Relaxed structures from a DFT study of interstitial H in a stack of amorphous HfO2 between TaN(001) electrodes with 4.8 more O per nm²

They can include metastable forms and reference structures, such as a clean host or a free molecule. Learned potentials proposed many of the starting structures, and made any amorphous part.

A periodic cell (HHf57N65O126Ta65), relaxed in r2SCAN:
314
Lattice="11.2093 0 0 0 11.2093 0 -0.2153 0.2225 28.7962" pbc="T T T"
Ta 10.785 0.125 0.028
Ta 3.635 1.114 0.06
N 5.853 1.331 0.075
Ta 7.915 1.909 0.077
Ta 1.09 2.764 0.1
Ta 5.545 3.612 0.077
Ta 9.781 4.289 0.109
Ta 7.166 6.277 0.058
Ta 2 9.762 0.091
N 8.383 10.811 0.103
N 3.306 3.204 0.166
N 0.63 4.892 0.184
N 5.056 5.741 0.162
N 9.318 6.569 0.228
N 6.829 8.364 0.207
N 11.071 9.218 0.189
N 4.173 10.159 0.155
N 2.358 7.641 0.259
N 2.866 5.42 1.517
Ta 7.588 3.9 2.033
N 8.961 8.743 1.998
Ta 1.652 0.523 2.069
Ta 10.246 2.397 2.076
N 0.242 7.045 2.058
N 4.583 7.986 2.103
N 6.254 10.411 2.063
N 3.738 1.255 2.183
N 8.143 1.726 2.241
N 7.075 6.052 2.244
N 10.609 0.138 2.335
Ta 5.921 1.377 2.329
N 1.178 2.766 2.334
Ta 3.21 3.469 2.28
N 5.407 3.578 2.29
Ta 0.884 5.013 2.323
N 2.031 9.53 2.306
Ta 4.103 10.238 2.32
Ta 8.366 10.732 2.29
N 9.786 4.527 2.393
Ta 4.847 5.746 2.38
Ta 9.229 6.683 2.376
Ta 2.469 7.329 2.366
Ta 6.803 8.299 2.353
Ta 11.1 9.164 2.414
N 1.602 0.589 4.31
Ta 3.714 0.902 4.334
Ta 7.841 1.783 4.344
N 10.046 2.301 4.341
N 7.576 4.033 4.334
Ta 0.226 7.169 4.343
Ta 7.154 6.282 4.384
Ta 4.632 7.854 4.357
Ta 8.854 8.751 4.379
Ta 6.302 10.599 4.369
N 8.55 10.937 4.45
Ta 1.16 2.759 4.479
N 3.343 3.131 4.477
Ta 5.45 3.745 4.468
N 0.588 5.008 4.5
Ta 2.803 5.345 4.484
Ta 1.827 9.592 4.508
N 5.699 1.552 4.599
N 9.323 6.567 4.607
N 2.442 7.52 4.59
N 10.88 9.353 4.649
N 4.104 9.978 4.593
Ta 10.721 0.325 4.661
Ta 9.68 4.386 4.653
N 5.001 5.799 4.722
N 6.714 8.449 4.665
H 0.131 3.41 5.765
N 8.161 1.904 6.511
Ta 1.458 0.764 6.64
N 3.701 1.027 6.61
Ta 7.602 3.986 6.624
N 7.211 6.192 6.632
N 0.286 6.892 6.614
N 4.43 7.92 6.617
N 8.817 8.832 6.633
N 6.206 10.488 6.555
Ta 8.312 10.989 6.635
Ta 10.26 2.369 6.689
Ta 3.019 3.094 6.687
N 5.333 3.606 6.657
N 2.843 5.352 6.744
N 1.942 9.808 6.671
Ta 5.977 1.489 6.774
Ta 0.75 4.738 6.823
Ta 9.401 6.797 6.8
Ta 2.291 7.606 6.794
N 10.531 0.125 6.917
Ta 6.564 8.309 6.868
Ta 11.057 9.092 6.852
Ta 4.1 10.079 6.915
N 9.75 4.557 6.972
Ta 5.002 5.774 6.982
N 1.052 2.694 7.538
Ta 7.912 2.012 8.736
N 8.338 10.84 8.739
N 1.581 0.529 8.841
N 9.969 2.28 8.788
N 3.357 3.122 8.772
N 7.643 4.099 8.819
Ta 6.237 10.399 8.826
Ta 3.737 0.89 8.88
Ta 5.375 3.726 8.897
Ta 7.131 6.158 8.89
N 9.243 6.758 8.886
Ta 0.266 7.189 8.904
N 2.469 7.407 8.937
Ta 2.057 9.662 8.937
N 5.814 1.479 8.984
N 0.667 4.922 9.007
Ta 2.847 5.207 9.017
Ta 4.567 7.844 8.968
N 6.902 8.353 9.037
N 10.945 9.228 9.03
Ta 10.361 11.159 9.145
N 4.142 9.936 9.19
N 4.963 5.786 9.285
Ta 9.802 4.518 9.367
Ta 0.692 2.431 9.569
Ta 8.805 8.756 9.701
O 11.065 0.882 10.717
O 7.907 2.203 10.749
O 6.21 10.568 10.817
O 3.998 0.838 10.947
O 5.177 3.553 10.876
O 7.157 5.908 10.88
O 9.375 10.292 10.915
O 10.657 3.435 10.984
O 2.739 4.987 10.961
O 9.77 5.549 11.044
O 0.686 7.161 11.009
O 2.209 9.66 10.991
O 4.667 7.869 11.082
O 1.809 2.322 11.19
Hf 6.05 1.365 11.34
O 8.455 8.107 11.462
Hf 5.265 5.907 11.575
Hf 4.258 9.948 11.633
Hf 0.669 5.251 11.92
Hf 3.42 3.113 12.237
Hf 0.84 0.885 12.496
Hf 8.903 2.632 12.482
Hf 8.619 6.281 12.523
Hf 1.328 8.495 12.495
O 0.191 10.184 12.699
Hf 9.335 9.588 12.815
O 7.54 1.144 12.863
O 7.911 4.317 12.949
O 5.19 2.344 13.008
O 4.345 4.88 13.075
O 6.495 6.608 13.101
O 5.276 10.93 13.076
O 1.85 4.07 13.23
O 10.321 7.872 13.182
O 1.605 6.565 13.339
O 3.193 9.142 13.28
O 2.595 1.339 13.379
O 10.582 1.867 13.363
O 10.512 5.337 13.466
O 7.715 8.942 14.129
Hf 6.019 1.06 14.287
O 9.416 10.819 14.43
Hf 2.99 5.213 14.566
O 8.573 2.647 14.683
O 4.264 6.965 14.667
O 8.476 6.25 14.798
Hf 11.083 6.751 14.848
Hf 6.302 7.56 14.828
O 1.191 8.588 14.806
Hf 7.465 4.323 14.983
O 0.685 0.417 15.13
O 3.325 3.205 15.158
Hf 3.277 8.552 15.346
Hf 2.552 1.201 15.388
Hf 9.99 1.406 15.419
O 4.478 0.698 15.605
O 5.188 9.223 15.687
O 7.084 0.172 15.772
O 6.135 3.039 15.848
O 1.645 6.22 15.852
O 10.045 8.354 15.87
Hf 8.352 9.78 15.921
O 6.328 5.889 16.082
O -0.068 2.843 16.248
Hf 0.393 9.817 16.173
O 2.543 10.301 16.476
O 10.536 5.734 16.713
O 7.387 8.092 16.66
O 8.405 4.337 16.848
O 3.759 5.14 16.767
O 9.909 10.845 16.829
Hf 8.62 6.477 16.903
Hf 4.342 3.221 16.952
Hf 5.508 10.766 17.056
O 2.691 1.991 17.254
O 3.53 7.666 17.258
O 8.99 1.828 17.465
Hf 10.397 3.893 17.664
O 5.449 1.591 17.844
Hf 2.134 6.214 17.85
Hf 5.27 6.402 17.858
O 0.873 8.859 17.893
O 7.249 10.205 17.924
O 0.814 0.466 18.143
Hf 7.255 2.767 18.064
O 1.267 4.334 18.398
O 5.751 4.27 18.38
O 9.459 7.594 18.384
O 7.353 6.301 18.65
Hf 10.065 0.45 18.741
Hf 2.322 10.281 18.723
O 4.472 10.615 18.807
Hf 1.712 2.294 18.979
O 10.887 2.437 19.149
O 5.639 8.087 19.108
Hf 7.675 8.535 19.078
O 3.669 3.083 19.232
O 3.764 5.92 19.173
O 8.543 3.72 19.333
O 1.011 6.782 19.514
O 9.385 9.86 19.46
Hf 10.898 8.394 19.589
Hf 4.728 1.323 19.829
O 6.816 1.649 19.796
O 2.693 0.8 19.976
O 0.747 10.086 20.113
O 2.948 8.987 20.156
O 10.34 5.016 20.334
O 9.194 1.182 20.428
Hf 4.555 4.5 20.385
Hf 8.243 5.437 20.401
O 8.503 7.408 20.747
Hf 4.863 9.075 20.791
Hf 10.045 2.947 20.995
O 7.068 9.481 20.952
Hf 1.122 5.403 21.055
O 6.374 4.931 21.226
Hf 7.509 0.376 21.283
O 1.021 3.204 21.264
O 5.337 11.286 21.355
O 4.902 2.737 21.504
O 3.114 5.015 21.657
O 10.908 8.423 21.728
O 4.829 7.414 21.828
Hf 1.717 9.52 21.871
O 8.606 4.164 22.116
O 1.928 7.228 22.121
Hf 8.645 8.611 22.385
O 3.623 9.92 22.406
O 8.957 10.625 22.413
O 0.897 11.243 22.612
O 7.244 1.696 22.712
O 10.411 1.925 22.672
Hf 6.343 3.518 22.838
O 0.158 5.366 22.774
Hf 3.746 6.427 23.144
O 9.375 6.882 23.171
Hf 4.472 0.298 23.312
Hf 1.095 2.36 23.292
Hf 0.32 7.372 23.509
Hf 10.411 11.112 23.715
Hf 9.463 4.895 23.847
O 2.851 1.38 23.905
O 4.846 4.735 23.866
O 7.425 8.416 24.012
O 1.496 9.026 24.034
O 6.263 10.85 24.006
O 10.061 9.056 24.203
O 5.312 2.147 24.335
O 2.151 3.802 24.336
O 4.566 7.941 24.529
O 7.6 3.478 24.552
O 10.8 3.552 24.632
O 2.167 6.604 24.606
O 9.085 1.002 24.804
O 0.519 1.125 24.977
Hf 7.147 1.344 25.038
O 8.101 5.826 24.979
O 3.803 10.428 25.012
O 10.701 6.264 25.092
Hf 8.949 7.654 25.331
Hf 6.07 9.291 25.299
Hf 3.952 3.426 25.375
Hf 2.863 8.421 25.5
Hf 1.006 4.902 25.681
Hf 2.289 0.388 25.757
Hf 10.106 2.245 26.286
Hf 7.418 4.508 26.408
O 7.844 8.978 26.516
O 6.365 11.201 26.515
O 2.891 4.739 26.581
O 3.415 1.711 26.671
O 7.87 2.253 26.781
O 5.434 3.823 26.754
O 9.466 4.335 26.808
O 1.954 9.858 26.803
O 0.698 3.186 26.88
O 10.35 0.337 26.957
O 6.884 6.424 26.973
O 10.045 8.041 27.044
O 1.061 6.568 27.063
O 3.561 7.258 27.065
O 5.103 9.142 27.089
Ta 2.638 5.871 28.253
Ta 8.718 8.947 28.372
Ta 6.047 10.618 28.351
N 1.384 0.91 28.552
N 9.887 2.391 28.64
N 7.429 4.329 28.627
Ta -0.028 7.313 28.579
Ta 4.397 8.127 28.679

A periodic cell (Hf57N65O126Ta65), relaxed in r2SCAN:
313
Lattice="11.2093 0 0 0 11.2093 0 -0.2153 0.2225 28.7962" pbc="T T T"
Ta 10.79 0.138 0.033
Ta 3.642 1.135 0.069
N 5.852 1.349 0.08
Ta 7.911 1.921 0.089
Ta 1.096 2.775 0.11
Ta 5.552 3.619 0.088
Ta 9.782 4.294 0.116
Ta 7.174 6.289 0.064
Ta 2.004 9.769 0.094
N 8.385 10.825 0.107
N 3.317 3.223 0.172
N 0.638 4.901 0.191
N 5.069 5.752 0.163
N 9.323 6.581 0.231
N 6.838 8.375 0.21
N 11.073 9.229 0.19
N 4.171 10.176 0.152
N 2.37 7.652 0.259
N 2.869 5.429 1.521
N 0.253 7.061 2.044
N 8.968 8.763 2.014
Ta 1.656 0.541 2.086
Ta 10.271 2.4 2.082
Ta 7.622 3.918 2.054
N 4.585 8.006 2.106
N 6.248 10.435 2.06
N 3.749 1.277 2.185
N 10.61 0.143 2.335
Ta 5.932 1.417 2.336
N 8.159 1.743 2.26
Ta 3.209 3.481 2.296
N 5.418 3.614 2.313
Ta 0.883 5.015 2.328
N 7.09 6.072 2.265
N 2.034 9.535 2.299
Ta 4.094 10.254 2.316
Ta 8.366 10.752 2.286
N 1.184 2.786 2.365
N 9.817 4.541 2.388
Ta 4.842 5.767 2.384
Ta 9.256 6.706 2.384
Ta 2.467 7.336 2.367
Ta 6.811 8.321 2.355
Ta 11.111 9.175 2.409
N 1.583 0.601 4.318
Ta 3.678 0.911 4.325
N 10.072 2.276 4.348
N 7.654 4.081 4.338
Ta 0.227 7.167 4.339
Ta 7.853 1.83 4.378
Ta 7.122 6.308 4.404
Ta 4.661 7.838 4.356
Ta 8.844 8.747 4.379
Ta 6.297 10.603 4.353
N 8.533 10.945 4.445
Ta 1.1 2.776 4.544
N 3.338 3.151 4.476
Ta 5.535 3.655 4.529
N 0.62 5.002 4.53
Ta 2.813 5.352 4.484
Ta 1.833 9.598 4.496
N 5.687 1.502 4.607
Ta 9.789 4.347 4.649
N 9.312 6.55 4.595
N 2.455 7.527 4.586
N 10.875 9.329 4.65
N 4.106 9.983 4.588
Ta 10.716 0.297 4.653
N 5.004 5.731 4.703
N 6.718 8.477 4.667
N 8.193 1.883 6.534
Ta 1.47 0.762 6.644
N 3.707 1.018 6.609
Ta 10.309 2.386 6.631
Ta 7.552 3.952 6.609
N 7.21 6.182 6.63
N 0.289 6.893 6.619
N 4.44 7.898 6.608
N 8.818 8.828 6.639
N 6.203 10.511 6.558
Ta 8.313 10.96 6.633
Ta 3.018 3.078 6.674
N 5.288 3.592 6.688
Ta 0.725 4.674 6.734
N 2.827 5.334 6.749
N 1.948 9.797 6.661
Ta 5.981 1.511 6.774
Ta 9.407 6.798 6.779
Ta 2.287 7.596 6.789
N 10.535 0.126 6.902
N 9.736 4.546 6.886
Ta 6.571 8.322 6.867
Ta 11.065 9.103 6.855
Ta 4.104 10.064 6.904
Ta 5.002 5.754 6.971
N 1.048 2.701 7.506
Ta 7.923 2.008 8.733
N 8.344 10.836 8.738
N 1.588 0.523 8.829
N 9.981 2.298 8.767
N 3.333 3.113 8.774
N 7.643 4.092 8.793
Ta 6.244 10.376 8.828
Ta 3.735 0.88 8.875
Ta 5.368 3.719 8.89
Ta 7.118 6.155 8.877
N 9.245 6.742 8.865
Ta 0.265 7.195 8.898
N 2.466 7.395 8.932
Ta 2.047 9.645 8.931
N 5.819 1.467 8.977
N 0.65 4.924 8.971
Ta 2.827 5.199 9.012
Ta 4.565 7.841 8.958
N 6.903 8.339 9.045
N 10.939 9.227 9.037
Ta 10.368 11.166 9.111
N 4.138 9.93 9.185
N 4.946 5.776 9.277
Ta 9.82 4.509 9.359
Ta 0.705 2.434 9.546
Ta 8.81 8.751 9.705
O 11.061 0.882 10.694
O 7.915 2.206 10.744
O 6.209 10.565 10.816
O 3.999 0.826 10.944
O 5.169 3.538 10.872
O 2.705 4.969 10.948
O 7.155 5.89 10.87
O 9.362 10.28 10.919
O 10.693 3.442 10.965
O 9.759 5.529 11.039
O 0.68 7.149 11.004
O 2.202 9.651 10.985
O 4.664 7.862 11.073
O 1.815 2.301 11.179
Hf 6.046 1.367 11.327
O 8.458 8.089 11.458
Hf 5.267 5.904 11.567
Hf 4.253 9.938 11.625
Hf 0.66 5.241 11.917
Hf 3.41 3.102 12.231
Hf 0.836 0.878 12.472
Hf 8.894 2.623 12.488
Hf 8.613 6.268 12.52
Hf 1.322 8.487 12.491
O 0.187 10.178 12.693
Hf 9.332 9.579 12.813
O 7.529 1.147 12.859
O 7.898 4.309 12.95
O 5.177 2.329 13.003
O 4.332 4.878 13.058
O 6.491 6.608 13.091
O 5.27 10.907 13.077
O 1.842 4.061 13.226
O 10.322 7.864 13.18
O 1.598 6.557 13.339
O 3.186 9.131 13.274
O 2.582 1.33 13.376
O 10.579 1.855 13.352
O 10.501 5.329 13.466
O 7.711 8.935 14.126
Hf 6.004 1.042 14.279
O 9.41 10.814 14.426
Hf 2.984 5.207 14.559
O 8.578 2.643 14.681
O 4.262 6.957 14.665
O 8.463 6.246 14.796
Hf 11.08 6.745 14.845
Hf 6.3 7.553 14.825
O 1.187 8.582 14.806
Hf 7.462 4.314 14.986
O 0.678 0.408 15.14
O 3.321 3.201 15.154
Hf 3.275 8.546 15.341
Hf 2.542 1.198 15.386
Hf 9.99 1.396 15.416
O 4.468 0.694 15.606
O 5.185 9.218 15.685
O 7.076 0.168 15.768
O 6.13 3.035 15.845
O 1.642 6.213 15.851
O 10.039 8.346 15.869
Hf 8.346 9.776 15.919
O 6.323 5.884 16.083
O -0.067 2.836 16.242
Hf 0.389 9.808 16.175
O 2.54 10.294 16.478
O 10.531 5.727 16.708
O 7.384 8.087 16.659
O 8.402 4.332 16.849
O 3.755 5.134 16.768
O 9.904 10.839 16.829
Hf 4.339 3.216 16.948
Hf 8.617 6.474 16.903
Hf 5.502 10.762 17.055
O 2.687 1.988 17.253
O 3.528 7.659 17.256
O 8.989 1.826 17.465
Hf 10.396 3.885 17.657
O 5.446 1.587 17.844
Hf 2.131 6.208 17.849
Hf 5.266 6.398 17.858
O 0.87 8.852 17.897
O 7.244 10.2 17.922
O 0.81 0.461 18.147
Hf 7.252 2.764 18.068
O 1.262 4.328 18.391
O 5.748 4.265 18.381
O 9.456 7.588 18.386
Hf 10.061 0.448 18.741
O 7.351 6.298 18.651
Hf 2.319 10.276 18.724
O 4.47 10.612 18.808
Hf 1.709 2.29 18.978
O 5.636 8.083 19.111
Hf 7.672 8.532 19.08
O 10.884 2.436 19.15
O 3.666 3.079 19.233
O 3.761 5.915 19.174
O 8.54 3.717 19.337
O 1.009 6.776 19.517
O 9.383 9.856 19.46
Hf 10.895 8.389 19.593
Hf 4.725 1.321 19.83
O 6.814 1.646 19.798
O 2.691 0.796 19.976
O 0.746 10.08 20.116
O 2.947 8.985 20.159
O 10.337 5.016 20.345
O 9.193 1.179 20.43
Hf 4.551 4.496 20.388
Hf 8.239 5.435 20.403
O 8.499 7.407 20.751
Hf 4.861 9.076 20.792
Hf 10.043 2.946 20.997
O 7.067 9.481 20.954
Hf 1.119 5.404 21.063
O 6.37 4.929 21.228
Hf 7.508 0.376 21.288
O 1.019 3.205 21.268
O 5.336 11.285 21.357
O 4.899 2.735 21.508
O 3.113 5.017 21.662
O 10.904 8.421 21.733
O 4.828 7.417 21.833
Hf 1.715 9.519 21.876
O 8.6 4.163 22.121
O 1.926 7.23 22.126
Hf 8.642 8.61 22.391
O 3.62 9.923 22.409
O 8.954 10.625 22.42
O 0.886 11.24 22.614
O 7.24 1.698 22.715
O 10.408 1.928 22.677
Hf 6.341 3.519 22.843
O 0.158 5.368 22.784
Hf 3.744 6.431 23.148
O 9.372 6.883 23.177
Hf 4.473 0.3 23.313
Hf 1.091 2.359 23.297
Hf 0.316 7.375 23.517
Hf 10.406 11.111 23.725
Hf 9.461 4.895 23.849
O 2.846 1.371 23.899
O 4.844 4.739 23.871
O 7.42 8.417 24.018
O 1.494 9.028 24.04
O 6.265 10.855 24.01
O 10.057 9.056 24.21
O 5.308 2.15 24.342
O 2.15 3.798 24.345
O 4.564 7.944 24.534
O 7.595 3.478 24.56
O 10.798 3.554 24.639
O 2.164 6.605 24.611
O 9.082 1.006 24.814
O 0.518 1.127 24.982
Hf 7.143 1.349 25.048
O 8.094 5.823 24.976
O 3.809 10.43 25.017
O 10.696 6.266 25.099
Hf 8.941 7.652 25.338
Hf 6.066 9.299 25.305
Hf 3.954 3.436 25.384
Hf 2.862 8.422 25.507
Hf 1.004 4.905 25.685
Hf 2.293 0.393 25.758
Hf 10.106 2.252 26.292
Hf 7.421 4.512 26.415
O 7.849 8.996 26.517
O 6.358 11.21 26.524
O 2.889 4.745 26.585
O 3.414 1.72 26.672
O 7.869 2.262 26.792
O 5.435 3.835 26.767
O 9.466 4.342 26.812
O 1.957 9.865 26.806
O 0.695 3.193 26.889
O 10.355 0.344 26.964
O 6.912 6.441 26.979
O 10.045 8.049 27.046
O 1.062 6.575 27.067
O 3.563 7.26 27.068
O 5.108 9.145 27.097
Ta 2.64 5.877 28.256
Ta 8.72 8.961 28.369
Ta 6.043 10.624 28.36
N 1.392 0.919 28.563
N 7.429 4.343 28.643
Ta -0.026 7.32 28.583
N 9.886 2.398 28.65
Ta 4.401 8.129 28.688
